Relaxed structures: P6/mmm TiB2(10-12) on R-3m NaTlO2(10-14)

5 cells of TiB2(10-12) on 4 of NaTlO2(10-14), with [4-2-2-3] along [1-210]; the film is strained by −1.4% and −2.6% in the plane and +0.5% along its normal. The learned potential PET-MAD placed the film on the substrate, for up to three pairs of terminations. DFT then relaxed up to 6 Å on each side of the interface, with the rest of the substrate held and the rest of the film rigid, and the same atoms of each slab alone.

The interface (80 B, 40 Na, 80 O, 40 Ti and 40 Tl atoms), relaxed in r2SCAN+rVV10:
280
Lattice="6.7131 0 0 0 13.3167 0 0 0 48" pbc="T T F"
Na 1.681 4.779 6.909
Na 5.037 4.779 6.909
O 0.007 6.567 6.879
O 3.364 6.567 6.879
Na 1.681 11.437 6.909
Na 5.037 11.437 6.909
O 0.007 13.225 6.879
O 3.364 13.225 6.879
Tl 1.682 1.352 6.991
Tl 5.038 1.352 6.991
O 3.35 2.926 6.996
O 6.706 2.926 6.996
Tl 1.682 8.011 6.991
Tl 5.038 8.011 6.991
O 3.35 9.585 6.996
O 6.706 9.585 6.996
O 1.678 1.545 9.299
O 5.035 1.545 9.299
Tl 0 3.103 9.321
Tl 3.356 3.103 9.321
Na 3.356 6.441 9.338
Na 6.712 6.441 9.338
O 1.678 8.204 9.299
O 5.035 8.204 9.299
Tl 0 9.761 9.321
Tl 3.356 9.761 9.321
Na 3.356 13.099 9.338
Na 6.712 13.099 9.338
O 1.677 4.68 9.373
O 5.034 4.68 9.373
O 1.677 11.338 9.373
O 5.034 11.338 9.373
O 0 3.227 11.622
O 3.357 3.227 11.622
O 0 9.886 11.622
O 3.357 9.886 11.622
Na 1.678 1.472 11.687
Na 5.035 1.472 11.687
Tl 1.678 4.801 11.687
Tl 5.035 4.801 11.687
Na 1.678 8.13 11.687
Na 5.035 8.13 11.687
Tl 1.678 11.46 11.687
Tl 5.035 11.46 11.687
O 0 6.375 11.752
O 3.357 6.375 11.752
O 0 13.034 11.752
O 3.357 13.034 11.752
O 1.678 4.919 13.985
O 5.035 4.919 13.985
O 1.678 11.578 13.985
O 5.035 11.578 13.985
O 1.678 1.409 14.115
O 5.035 1.409 14.115
Na 0 3.164 14.05
Na 3.357 3.164 14.05
Tl 0 6.493 14.05
Tl 3.357 6.493 14.05
O 1.678 8.068 14.115
O 5.035 8.068 14.115
Na 0 9.823 14.05
Na 3.357 9.823 14.05
Tl 0 13.152 14.05
Tl 3.357 13.152 14.05
O 0 6.612 16.349
O 3.357 6.612 16.349
O 0 13.27 16.349
O 3.357 13.27 16.349
Tl 1.678 1.527 16.414
Tl 5.035 1.527 16.414
Na 1.678 4.856 16.414
Na 5.035 4.856 16.414
Tl 1.678 8.185 16.414
Tl 5.035 8.185 16.414
Na 1.678 11.515 16.414
Na 5.035 11.515 16.414
O 0 3.101 16.479
O 3.357 3.101 16.479
O 0 9.759 16.479
O 3.357 9.759 16.479
O 1.678 1.645 18.713
O 5.035 1.645 18.713
O 1.678 8.303 18.713
O 5.035 8.303 18.713
Tl 0 3.219 18.777
Tl 3.357 3.219 18.777
O 1.678 4.793 18.842
O 5.035 4.793 18.842
Na 0 6.548 18.777
Na 3.357 6.548 18.777
Tl 0 9.878 18.777
Tl 3.357 9.878 18.777
O 1.678 11.452 18.842
O 5.035 11.452 18.842
Na 0 13.207 18.777
Na 3.357 13.207 18.777
Na 1.678 1.582 21.141
Na 5.035 1.582 21.141
O 0 3.337 21.076
O 3.357 3.337 21.076
Tl 1.678 4.911 21.141
Tl 5.035 4.911 21.141
Na 1.678 8.241 21.141
Na 5.035 8.241 21.141
O 0 9.996 21.076
O 3.357 9.996 21.076
Tl 1.678 11.57 21.141
Tl 5.035 11.57 21.141
O 0 6.485 21.206
O 3.357 6.485 21.206
O 0 13.144 21.206
O 3.357 13.144 21.206
O 1.678 5.029 23.44
O 5.035 5.029 23.44
O 1.678 11.688 23.44
O 5.035 11.688 23.44
Na 0 3.274 23.505
Na 3.357 3.274 23.505
Tl 0 6.603 23.505
Tl 3.357 6.603 23.505
Na 0 9.932 23.505
Na 3.357 9.932 23.505
Tl 0 13.262 23.505
Tl 3.357 13.262 23.505
O 1.678 1.519 23.57
O 5.035 1.519 23.57
O 1.678 8.177 23.57
O 5.035 8.177 23.57
O 0.039 0.018 25.828
Tl 1.681 1.697 25.814
O 0.114 3.175 25.826
Na 1.661 4.932 25.826
O 3.359 6.707 25.835
Tl 4.955 8.347 25.779
O 3.378 9.843 25.787
Na 1.72 11.576 25.82
Tl 5.142 1.709 25.907
Na 5.065 4.969 25.877
O 6.62 6.829 25.851
Tl 1.7 8.375 25.876
Na 4.943 11.557 25.883
O 3.301 0.201 25.968
O 3.445 3.251 26.021
O 6.662 9.906 26.108
O 5.541 1.751 28.145
O 1.492 4.79 28.094
Na 0.072 6.448 28.145
O 1.783 8.516 28.069
Na 6.462 13.004 28.135
O 4.705 11.355 28.187
Na 3.773 0.082 28.339
Tl 3.258 3.304 28.264
Na 3.006 6.591 28.26
Tl 6.305 9.512 28.311
O 4.809 5.117 28.729
Tl 0.006 3.405 28.896
Tl 3.238 10.007 29.062
O 1.105 11.944 29.523
O 1.472 1.625 30.232
O 4.16 7.185 30.265
Ti 4.592 5.274 30.549
Ti 3.083 2.466 30.897
Ti 5.799 7.928 30.882
Ti 0.56 10.675 30.861
Ti 1.774 13.166 30.859
B 6.546 4.207 31.235
B 1.153 6.901 31.297
B 2.524 9.599 31.273
B 5.172 1.541 31.35
B 3.854 12.2 31.383
B 6.569 5.884 31.578
B 1.221 8.548 31.612
B 3.88 0.53 31.652
B 5.224 3.186 31.652
B 2.583 11.206 31.806
Ti 0.518 2.173 32.101
Ti 3.213 7.516 32.069
Ti 1.84 4.893 32.173
Ti 4.553 10.239 32.246
Ti 5.857 12.881 32.245
B 3.9 3.879 32.541
B 6.608 9.21 32.592
B 2.594 1.176 32.719
B 5.289 6.504 32.662
B 1.224 11.858 32.67
B 3.925 5.53 33.016
B 1.236 0.207 33.099
B 2.571 2.859 33.059
B 5.266 8.182 33.055
B 6.612 10.851 33.095
Ti 5.956 4.498 33.531
Ti 4.609 1.867 33.59
Ti 0.587 7.181 33.557
Ti 1.934 9.839 33.573
Ti 3.271 12.506 33.621
B 6.647 0.85 34.025
B 1.277 3.507 33.997
B 2.628 6.17 33.978
B 3.968 8.824 34.008
B 5.311 11.495 34.035
B 1.298 5.164 34.449
B 6.671 2.503 34.464
B 2.646 7.818 34.456
B 3.989 10.48 34.491
B 5.324 13.158 34.487
Ti 3.337 4.161 34.905
Ti 4.676 6.806 34.93
Ti 6.028 9.475 34.926
Ti 0.647 12.142 34.937
Ti 1.991 1.494 34.953
B 4.033 0.481 35.418
B 5.373 3.146 35.396
B 0.006 5.801 35.39
B 1.349 8.464 35.395
B 2.688 11.125 35.409
B 5.392 4.8 35.839
B 0.022 7.457 35.841
B 4.051 2.139 35.851
B 1.365 10.119 35.854
B 2.709 12.787 35.86
Ti 6.085 1.125 36.321
Ti 0.714 3.788 36.321
Ti 2.057 6.451 36.321
Ti 3.4 9.115 36.321
Ti 4.742 11.778 36.321
B 1.409 0.114 36.772
B 2.751 2.777 36.772
B 4.094 5.441 36.772
B 5.437 8.104 36.772
B 0.066 10.767 36.772
B 1.43 1.77 37.23
B 2.772 4.433 37.23
B 4.115 7.096 37.23
B 5.458 9.76 37.23
B 0.087 12.423 37.23
Ti 3.463 0.761 37.696
Ti 4.805 3.424 37.696
Ti 6.148 6.087 37.696
Ti 0.778 8.751 37.696
Ti 2.12 11.414 37.696
B 0.126 2.414 38.151
B 1.469 5.078 38.151
B 2.811 7.741 38.151
B 4.154 10.405 38.151
B 5.497 13.068 38.151
B 5.507 1.413 38.602
B 0.136 4.076 38.602
B 1.479 6.739 38.602
B 2.822 9.403 38.602
B 4.164 12.066 38.602
Ti 0.863 0.385 39.042
Ti 2.206 3.048 39.042
Ti 3.549 5.711 39.042
Ti 4.891 8.375 39.042
Ti 6.234 11.038 39.042
B 4.206 2.057 39.577
B 5.549 4.72 39.577
B 0.178 7.383 39.577
B 1.521 10.047 39.577
B 2.864 12.71 39.577
B 2.885 1.049 40.028
B 4.228 3.712 40.028
B 5.57 6.375 40.028
B 0.2 9.039 40.028
B 1.543 11.702 40.028
Ti 4.961 0.021 40.447
Ti 6.303 2.684 40.447
Ti 0.933 5.348 40.447
Ti 2.276 8.011 40.447
Ti 3.618 10.674 40.447
B 1.544 1.712 40.886
B 2.887 4.375 40.886
B 4.229 7.038 40.886
B 5.572 9.702 40.886
B 0.202 12.365 40.886
B 0.186 0.723 41.169
B 1.529 3.386 41.169
B 2.871 6.05 41.169
B 4.214 8.713 41.169
B 5.556 11.376 41.169

The strained slab of P6/mmm TiB2(10-12) alone (80 B and 40 Ti atoms), relaxed in r2SCAN+rVV10:
120
Lattice="6.7131 0 0 0 13.3167 0 0 0 24" pbc="T T F"
Ti 3.142 2.592 6.872
Ti 4.485 5.256 6.872
Ti 5.827 7.919 6.872
Ti 0.457 10.582 6.872
Ti 1.799 13.246 6.872
B 5.205 1.564 7.269
B 6.547 4.227 7.269
B 1.177 6.891 7.269
B 2.519 9.554 7.269
B 3.862 12.217 7.269
B 3.896 0.551 7.544
B 5.238 3.214 7.544
B 6.581 5.878 7.544
B 1.21 8.541 7.544
B 2.553 11.204 7.544
Ti 0.512 2.229 8.17
Ti 1.855 4.893 8.17
Ti 3.198 7.556 8.17
Ti 4.54 10.22 8.17
Ti 5.883 12.883 8.17
B 2.571 1.208 8.577
B 3.913 3.871 8.577
B 5.256 6.534 8.577
B 6.599 9.198 8.577
B 1.228 11.861 8.577
B 1.237 0.206 9.043
B 2.579 2.869 9.043
B 3.922 5.532 9.043
B 5.264 8.196 9.043
B 6.607 10.859 9.043
Ti 4.614 1.86 9.536
Ti 5.956 4.524 9.536
Ti 0.586 7.187 9.536
Ti 1.929 9.85 9.536
Ti 3.271 12.514 9.536
B 6.65 0.85 9.988
B 1.279 3.513 9.988
B 2.622 6.176 9.988
B 3.964 8.839 9.989
B 5.307 11.503 9.988
B 6.67 2.505 10.442
B 1.299 5.169 10.442
B 2.642 7.832 10.442
B 3.984 10.495 10.442
B 5.327 13.159 10.442
Ti 1.997 1.493 10.893
Ti 3.339 4.157 10.893
Ti 4.682 6.82 10.893
Ti 6.025 9.483 10.893
Ti 0.654 12.147 10.893
B 4.033 0.483 11.371
B 5.376 3.146 11.371
B 0.005 5.81 11.371
B 1.348 8.473 11.371
B 2.69 11.136 11.371
B 4.053 2.139 11.818
B 5.396 4.803 11.818
B 0.025 7.466 11.818
B 1.368 10.129 11.818
B 2.71 12.793 11.818
Ti 6.088 1.13 12.291
Ti 0.717 3.793 12.291
Ti 2.06 6.456 12.291
Ti 3.403 9.12 12.291
Ti 4.745 11.783 12.291
B 1.412 0.119 12.742
B 2.754 2.782 12.742
B 4.097 5.446 12.742
B 5.44 8.109 12.742
B 0.069 10.772 12.742
B 1.433 1.775 13.2
B 2.775 4.438 13.2
B 4.118 7.101 13.2
B 5.46 9.765 13.2
B 0.09 12.428 13.2
Ti 3.466 0.765 13.666
Ti 4.808 3.429 13.666
Ti 6.151 6.092 13.666
Ti 0.78 8.756 13.666
Ti 2.123 11.419 13.666
B 0.129 2.419 14.121
B 1.472 5.083 14.121
B 2.814 7.746 14.121
B 4.157 10.409 14.121
B 5.5 13.073 14.121
B 5.51 1.418 14.572
B 0.139 4.081 14.572
B 1.482 6.744 14.572
B 2.825 9.408 14.572
B 4.167 12.071 14.572
Ti 0.866 0.39 15.012
Ti 2.209 3.053 15.012
Ti 3.552 5.716 15.012
Ti 4.894 8.38 15.012
Ti 6.237 11.043 15.012
B 4.209 2.062 15.546
B 5.552 4.725 15.546
B 0.181 7.388 15.546
B 1.524 10.052 15.546
B 2.867 12.715 15.546
B 2.888 1.054 15.998
B 4.231 3.717 15.998
B 5.573 6.38 15.998
B 0.203 9.044 15.998
B 1.546 11.707 15.998
Ti 4.964 0.026 16.417
Ti 6.306 2.689 16.417
Ti 0.936 5.352 16.417
Ti 2.279 8.016 16.417
Ti 3.621 10.679 16.417
B 1.547 1.717 16.856
B 2.89 4.38 16.856
B 4.232 7.043 16.856
B 5.575 9.707 16.856
B 0.205 12.37 16.856
B 0.189 0.728 17.138
B 1.532 3.391 17.138
B 2.874 6.054 17.138
B 4.217 8.718 17.138
B 5.559 11.381 17.138

The interface (80 B, 40 Na, 80 O, 40 Ti and 40 Tl atoms), relaxed in r2SCAN+rVV10:
280
Lattice="6.7131 0 0 0 13.3167 0 0 0 48" pbc="T T F"
O 0.007 6.567 7.041
O 3.364 6.567 7.041
O 0.007 13.225 7.041
O 3.364 13.225 7.041
Na 1.681 4.779 7.071
Na 5.037 4.779 7.071
Na 1.681 11.437 7.071
Na 5.037 11.437 7.071
Tl 1.682 1.352 7.153
Tl 5.038 1.352 7.153
O 3.35 2.926 7.158
O 6.706 2.926 7.158
Tl 1.682 8.011 7.153
Tl 5.038 8.011 7.153
O 3.35 9.585 7.158
O 6.706 9.585 7.158
O 1.678 1.545 9.461
O 5.035 1.545 9.461
Tl 0 3.103 9.482
Tl 3.356 3.103 9.482
O 1.677 4.68 9.535
O 5.034 4.68 9.535
Na 3.356 6.441 9.5
Na 6.712 6.441 9.5
O 1.678 8.204 9.461
O 5.035 8.204 9.461
Tl 0 9.761 9.482
Tl 3.356 9.761 9.482
O 1.677 11.338 9.535
O 5.034 11.338 9.535
Na 3.356 13.099 9.5
Na 6.712 13.099 9.5
Na 1.678 1.472 11.849
Na 5.035 1.472 11.849
O 0 3.227 11.784
O 3.357 3.227 11.784
Tl 1.678 4.801 11.849
Tl 5.035 4.801 11.849
Na 1.678 8.13 11.849
Na 5.035 8.13 11.849
O 0 9.886 11.784
O 3.357 9.886 11.784
Tl 1.678 11.46 11.849
Tl 5.035 11.46 11.849
O 0 6.375 11.913
O 3.357 6.375 11.913
O 0 13.034 11.913
O 3.357 13.034 11.913
O 1.678 4.919 14.147
O 5.035 4.919 14.147
O 1.678 11.578 14.147
O 5.035 11.578 14.147
Na 0 3.164 14.212
Na 3.357 3.164 14.212
Tl 0 6.493 14.212
Tl 3.357 6.493 14.212
Na 0 9.823 14.212
Na 3.357 9.823 14.212
Tl 0 13.152 14.212
Tl 3.357 13.152 14.212
O 1.678 1.409 14.277
O 5.035 1.409 14.277
O 1.678 8.068 14.277
O 5.035 8.068 14.277
O 0 6.612 16.511
O 3.357 6.612 16.511
O 0 13.27 16.511
O 3.357 13.27 16.511
Tl 1.678 1.527 16.576
Tl 5.035 1.527 16.576
O 0 3.101 16.641
O 3.357 3.101 16.641
Na 1.678 4.856 16.576
Na 5.035 4.856 16.576
Tl 1.678 8.185 16.576
Tl 5.035 8.185 16.576
O 0 9.759 16.641
O 3.357 9.759 16.641
Na 1.678 11.515 16.576
Na 5.035 11.515 16.576
O 1.678 1.645 18.875
O 5.035 1.645 18.875
Tl 0 3.219 18.939
Tl 3.357 3.219 18.939
Na 0 6.548 18.939
Na 3.357 6.548 18.939
O 1.678 8.303 18.875
O 5.035 8.303 18.875
Tl 0 9.878 18.939
Tl 3.357 9.878 18.939
Na 0 13.207 18.939
Na 3.357 13.207 18.939
O 1.678 4.793 19.004
O 5.035 4.793 19.004
O 1.678 11.452 19.004
O 5.035 11.452 19.004
O 0 3.337 21.238
O 3.357 3.337 21.238
O 0 9.996 21.238
O 3.357 9.996 21.238
Na 1.678 1.582 21.303
Na 5.035 1.582 21.303
Tl 1.678 4.911 21.303
Tl 5.035 4.911 21.303
Na 1.678 8.241 21.303
Na 5.035 8.241 21.303
Tl 1.678 11.57 21.303
Tl 5.035 11.57 21.303
O 0 6.485 21.368
O 3.357 6.485 21.368
O 0 13.144 21.368
O 3.357 13.144 21.368
O 1.678 5.029 23.602
O 5.035 5.029 23.602
O 1.678 11.688 23.602
O 5.035 11.688 23.602
O 1.678 1.519 23.732
O 5.035 1.519 23.732
Na 0 3.274 23.667
Na 3.357 3.274 23.667
Tl 0 6.603 23.667
Tl 3.357 6.603 23.667
O 1.678 8.177 23.732
O 5.035 8.177 23.732
Na 0 9.932 23.667
Na 3.357 9.932 23.667
Tl 0 13.262 23.667
Tl 3.357 13.262 23.667
Na 5.092 4.934 25.9
O 3.378 6.674 25.926
O 6.674 6.707 25.891
O 0.049 0.028 25.987
O 3.442 0.113 26.048
Tl 5.028 1.641 25.986
Tl 1.647 1.727 26.009
Na 1.557 4.953 25.986
Tl 1.669 8.284 26.008
Na 1.687 11.561 25.974
O 6.571 3.104 26.087
O 3.396 3.253 26.053
Tl 5.029 8.285 26.05
Na 5.065 11.604 26.136
O 3.377 9.898 26.309
O 6.692 9.915 26.352
O 1.658 8.175 28.149
O 1.852 1.821 28.184
O 1.457 4.85 28.22
Na 0.046 0.348 28.282
Tl 3.372 3.547 28.282
Na 3.199 6.566 28.305
O 5.07 8.118 28.295
Na 3.301 0.048 28.703
Na 0.06 6.537 28.669
Tl 6.684 9.633 28.663
Tl 3.377 9.706 28.689
O 4.826 1.686 29.024
O 5.477 12.055 29.093
Tl 0.52 3.269 29.294
O 5.017 5.309 30.15
O 1.278 13.3 30.191
B 4.832 1.806 30.372
B 5.791 12.258 30.365
B 3.78 4.641 30.543
B 2.498 7.338 30.846
B 1.047 9.951 30.768
B 3.807 3.028 31.145
B 2.476 5.685 31.114
B 5.159 0.312 31.217
B 1.15 8.305 31.179
B 6.484 10.9 31.218
Ti 0.535 1.222 31.473
Ti 4.488 6.645 31.538
Ti 3.106 9.311 31.549
Ti 1.735 12.033 31.48
Ti 5.808 4.045 31.58
B 2.503 2.346 32.002
B 1.154 5.008 31.994
B 6.516 7.661 32.003
B 5.14 10.303 32.031
B 3.816 12.98 32.024
B 1.166 3.34 32.419
B 5.178 8.655 32.425
B 3.818 11.326 32.425
B 2.536 0.696 32.526
B 6.554 6.013 32.478
Ti 4.55 1.675 32.855
Ti 3.19 4.348 32.913
Ti 5.861 12.326 32.885
Ti 1.837 6.995 32.965
Ti 0.474 9.659 32.963
B 6.58 2.687 33.34
B 1.201 0.026 33.359
B 5.231 5.365 33.375
B 3.886 8.029 33.393
B 2.538 10.688 33.384
B 6.602 1.042 33.835
B 5.259 3.7 33.837
B 3.906 6.37 33.847
B 2.559 9.034 33.84
B 1.22 11.689 33.84
Ti 1.911 2.047 34.294
Ti 0.568 4.703 34.295
Ti 5.931 7.374 34.307
Ti 4.586 10.036 34.307
Ti 3.25 12.7 34.304
B 5.289 0.395 34.743
B 3.949 3.052 34.752
B 2.605 5.714 34.769
B 1.259 8.386 34.776
B 6.626 11.053 34.768
B 3.969 1.401 35.215
B 2.625 4.06 35.216
B 1.282 6.727 35.223
B 6.645 9.393 35.221
B 5.304 12.057 35.213
Ti 5.999 2.411 35.679
Ti 4.658 5.072 35.679
Ti 3.318 7.733 35.692
Ti 1.967 10.4 35.684
Ti 0.625 13.064 35.673
B 2.669 0.759 36.151
B 1.326 3.423 36.151
B 6.697 6.086 36.151
B 5.354 8.749 36.151
B 4.011 11.412 36.151
B 1.347 1.767 36.597
B 0.005 4.43 36.597
B 5.375 7.093 36.597
B 4.033 9.757 36.597
B 2.69 12.42 36.597
Ti 4.717 0.109 37.073
Ti 3.375 2.772 37.073
Ti 2.032 5.436 37.073
Ti 0.69 8.099 37.073
Ti 6.06 10.762 37.073
B 0.049 1.123 37.522
B 5.42 3.787 37.522
B 4.077 6.45 37.522
B 2.734 9.114 37.522
B 1.392 11.777 37.522
B 5.433 2.127 37.962
B 4.09 4.79 37.962
B 2.747 7.454 37.962
B 1.405 10.117 37.962
B 0.062 12.78 37.962
Ti 2.105 0.479 38.418
Ti 0.763 3.142 38.418
Ti 6.133 5.806 38.418
Ti 4.791 8.469 38.418
Ti 3.448 11.132 38.418
B 4.136 1.486 38.918
B 2.793 4.15 38.918
B 1.451 6.813 38.918
B 0.108 9.476 38.918
B 5.479 12.14 38.918
B 2.804 2.489 39.386
B 1.462 5.152 39.386
B 0.119 7.816 39.386
B 5.49 10.479 39.386
B 4.147 13.143 39.386
Ti 6.225 0.856 39.788
Ti 4.882 3.519 39.788
Ti 3.54 6.183 39.788
Ti 2.197 8.846 39.788
Ti 0.855 11.509 39.788
B 1.491 1.838 40.446
B 0.149 4.501 40.446
B 5.519 7.165 40.446
B 4.176 9.828 40.446
B 2.834 12.491 40.446
B 1.504 0.177 40.693
B 0.161 2.841 40.693
B 5.532 5.504 40.693
B 4.189 8.167 40.693
B 2.847 10.831 40.693
Ti 3.608 1.227 41.117
Ti 2.266 3.89 41.117
Ti 0.923 6.553 41.117
Ti 6.294 9.217 41.117
Ti 4.951 11.88 41.117

The strained slab of P6/mmm TiB2(10-12) alone (80 B and 40 Ti atoms), relaxed in r2SCAN+rVV10:
120
Lattice="6.7131 0 0 0 13.3167 0 0 0 24" pbc="T T F"
B 5.186 2.017 6.864
B 3.843 4.681 6.864
B 2.501 7.344 6.864
B 1.158 10.007 6.864
B 6.529 12.671 6.864
B 5.192 0.353 7.173
B 3.85 3.016 7.173
B 2.507 5.679 7.173
B 1.164 8.343 7.173
B 6.535 11.006 7.173
Ti 0.435 1.33 7.557
Ti 5.806 3.993 7.557
Ti 4.463 6.656 7.557
Ti 3.12 9.32 7.557
Ti 1.778 11.983 7.557
B 2.491 2.348 7.992
B 1.149 5.011 7.992
B 6.519 7.674 7.992
B 5.177 10.338 7.992
B 3.834 13.001 7.992
B 2.51 0.691 8.431
B 1.168 3.354 8.431
B 6.538 6.018 8.431
B 5.196 8.681 8.431
B 3.853 11.344 8.431
Ti 4.514 1.685 8.976
Ti 3.172 4.348 8.976
Ti 1.829 7.011 8.976
Ti 0.487 9.675 8.976
Ti 5.857 12.338 8.976
B 1.211 0.048 9.393
B 6.582 2.711 9.393
B 5.239 5.375 9.393
B 3.897 8.038 9.393
B 2.554 10.701 9.393
B 6.595 1.052 9.857
B 5.252 3.715 9.857
B 3.91 6.378 9.857
B 2.567 9.042 9.857
B 1.224 11.705 9.857
Ti 1.912 2.059 10.316
Ti 0.569 4.722 10.316
Ti 5.94 7.386 10.316
Ti 4.597 10.049 10.316
Ti 3.255 12.712 10.316
B 5.291 0.406 10.789
B 3.949 3.07 10.789
B 2.606 5.733 10.789
B 1.264 8.396 10.789
B 6.634 11.06 10.789
B 3.968 1.413 11.242
B 2.626 4.077 11.242
B 1.283 6.74 11.242
B 6.653 9.403 11.242
B 5.311 12.066 11.242
Ti 6.006 2.424 11.702
Ti 4.663 5.087 11.702
Ti 3.321 7.751 11.702
Ti 1.978 10.414 11.702
Ti 0.635 13.077 11.702
B 2.671 0.772 12.173
B 1.329 3.435 12.173
B 6.699 6.098 12.173
B 5.357 8.761 12.173
B 4.014 11.425 12.173
B 1.35 1.779 12.619
B 0.008 4.442 12.619
B 5.378 7.106 12.619
B 4.035 9.769 12.619
B 2.693 12.432 12.619
Ti 4.72 0.121 13.095
Ti 3.377 2.785 13.095
Ti 2.035 5.448 13.095
Ti 0.692 8.111 13.095
Ti 6.063 10.775 13.095
B 0.052 1.136 13.544
B 5.422 3.799 13.544
B 4.08 6.462 13.544
B 2.737 9.126 13.544
B 1.395 11.789 13.544
B 5.435 2.139 13.984
B 4.093 4.803 13.984
B 2.75 7.466 13.984
B 1.408 10.129 13.984
B 0.065 12.793 13.984
Ti 2.108 0.491 14.44
Ti 0.765 3.155 14.44
Ti 6.136 5.818 14.44
Ti 4.793 8.481 14.44
Ti 3.451 11.145 14.44
B 4.139 1.498 14.94
B 2.796 4.162 14.94
B 1.454 6.825 14.94
B 0.111 9.489 14.94
B 5.481 12.152 14.94
B 2.807 2.502 15.408
B 1.465 5.165 15.408
B 0.122 7.828 15.408
B 5.493 10.492 15.408
B 4.15 13.155 15.408
Ti 6.228 0.868 15.81
Ti 4.885 3.532 15.81
Ti 3.543 6.195 15.81
Ti 2.2 8.858 15.81
Ti 0.857 11.521 15.81
B 1.494 1.85 16.468
B 0.151 4.514 16.468
B 5.522 7.177 16.468
B 4.179 9.84 16.468
B 2.837 12.504 16.468
B 1.507 0.19 16.715
B 0.164 2.853 16.715
B 5.535 5.516 16.715
B 4.192 8.18 16.715
B 2.849 10.843 16.715
Ti 3.611 1.239 17.139
Ti 2.268 3.902 17.139
Ti 0.926 6.566 17.139
Ti 6.296 9.229 17.139
Ti 4.954 11.892 17.139
